Relaxed structures: GaAs0.5625Sb0.4375/In0.5Al0.4375Ga0.0625P on Al0.0625Ga0.9375As(001)

Each layer is strained to the substrate's lattice, and an alloy is one quasirandom cell.

Bulk GaAs0.5625Sb0.4375, strained in its (001) plane (9 As, 16 Ga and 7 Sb atoms), relaxed in r2SCAN+rVV10:
32
Lattice="7.9931 0 0 0 7.9931 0 0 0 12.0412" pbc="T T T"
Ga 0.105 0.105 0.742
Ga 0.023 3.903 0.835
Ga 3.988 3.991 0.947
Ga 3.879 7.99 0.858
As 1.953 0.034 2.311
Sb 6.025 0.02 2.295
As 1.969 3.966 2.314
As 6.035 3.953 2.319
Ga 1.907 5.995 3.668
Ga 1.99 2.003 3.769
Ga 6.108 5.901 3.784
Ga 5.994 2.067 3.884
As 0.04 2.011 5.241
As 3.947 2.015 5.241
As 0.057 5.98 5.237
Sb 3.964 5.984 5.246
Ga 0.076 0.002 6.648
Ga 0.094 3.994 6.663
Ga 3.907 0.11 6.751
Ga 3.891 3.892 6.77
As 1.958 0.037 8.213
Sb 6.021 0.042 8.239
As 1.957 3.963 8.215
Sb 6.022 3.96 8.237
Ga 1.991 5.983 9.582
Ga 1.909 2.016 9.696
Ga 5.984 5.998 9.791
Ga 6.114 2.001 9.911
As 0.076 2.026 11.317
Sb 3.953 2.017 11.319
Sb 0.053 5.98 11.303
Sb 3.928 5.97 11.314

A superlattice of the two layers (11 Al, 15 As, 25 Ga, 12 In, 24 P and 9 Sb atoms), relaxed in r2SCAN:
96
Lattice="7.9931 0 0 0 7.9931 0 0 0 35.1084" pbc="T T T"
Ga 0.084 0.005 0.73
Ga 0.013 3.988 0.825
Ga 3.904 7.97 0.778
Ga 3.987 4.009 0.884
As 1.975 0.014 2.257
As 1.978 3.983 2.279
As 6.019 3.99 2.294
Sb 6.01 7.975 2.284
Ga 1.991 1.999 3.714
Ga 1.939 5.997 3.65
Ga 5.997 2.07 3.824
Ga 6.095 5.893 3.803
As 0.041 2.011 5.2
As 3.949 2.016 5.204
As 0.073 5.978 5.214
Sb 3.963 5.983 5.264
Ga 0.075 0.004 6.622
Ga 0.093 3.989 6.644
Ga 3.906 0.122 6.741
Ga 3.89 3.879 6.764
As 1.953 0.038 8.198
Sb 6.026 0.045 8.229
As 1.953 3.955 8.207
Sb 6.025 3.956 8.234
Ga 1.988 5.983 9.575
Ga 1.912 2.009 9.692
Ga 5.985 6.001 9.791
Ga 6.122 1.996 9.913
As 0.086 2.025 11.321
Sb 3.954 2.002 11.316
Sb 0.056 5.982 11.314
Sb 3.924 5.979 11.316
Ga 0.112 0.112 12.802
Ga 0.031 3.897 12.89
Ga 3.872 7.992 12.926
Ga 3.984 3.985 12.974
As 6.021 3.933 14.346
As 1.948 0.041 14.398
Sb 6.029 0.033 14.354
As 1.984 3.958 14.37
Ga 1.912 5.982 15.74
Ga 6.103 5.882 15.793
Ga 2.006 2.017 15.872
Ga 5.975 2.078 15.958
As 0.027 2.101 17.309
As 0.026 5.882 17.265
Sb 3.993 5.993 17.284
As 3.959 2.015 17.383
Al 0.037 4.006 18.819
In 0.017 7.975 18.813
Al 3.981 0.072 18.874
Al 3.963 3.94 18.878
P 6.009 3.985 20.097
P 5.898 0.022 20.224
P 1.988 4.076 20.213
P 2.099 7.915 20.303
In 2.016 2.027 21.733
In 5.976 2.043 21.729
Al 2.031 5.968 21.671
In 5.954 5.961 21.693
P 0.111 5.995 23.049
P 7.99 1.997 23.223
P 3.874 5.882 23.167
P 3.997 2.108 23.305
In 0.039 4.048 24.674
Al 3.961 4.037 24.66
In 0.038 7.94 24.675
In 3.959 7.953 24.66
P 5.884 4.112 26.038
P 2.116 4.005 26.156
P 5.99 7.884 26.155
P 2.003 0.001 26.273
Al 2.032 2.035 27.526
In 5.953 2.034 27.517
Al 2.028 5.966 27.518
Ga 5.951 5.962 27.509
P 7.988 5.88 28.771
P 0.105 2.113 28.884
P 3.99 5.995 28.895
P 3.881 1.999 29.011
In 0.039 7.956 30.241
Al 0.023 4.034 30.253
Al 3.971 4.035 30.267
Al 3.962 7.957 30.28
P 5.995 4.007 31.522
P 1.996 4.13 31.613
P 5.903 7.988 31.608
P 2.096 7.876 31.74
In 2.027 2.049 33.074
In 5.966 2.023 33.099
Al 2.011 5.957 33.135
In 5.98 5.975 33.127
P 0.013 2.021 34.591
P 0.101 5.97 34.556
P 3.893 5.954 34.591
P 3.984 2.027 34.669
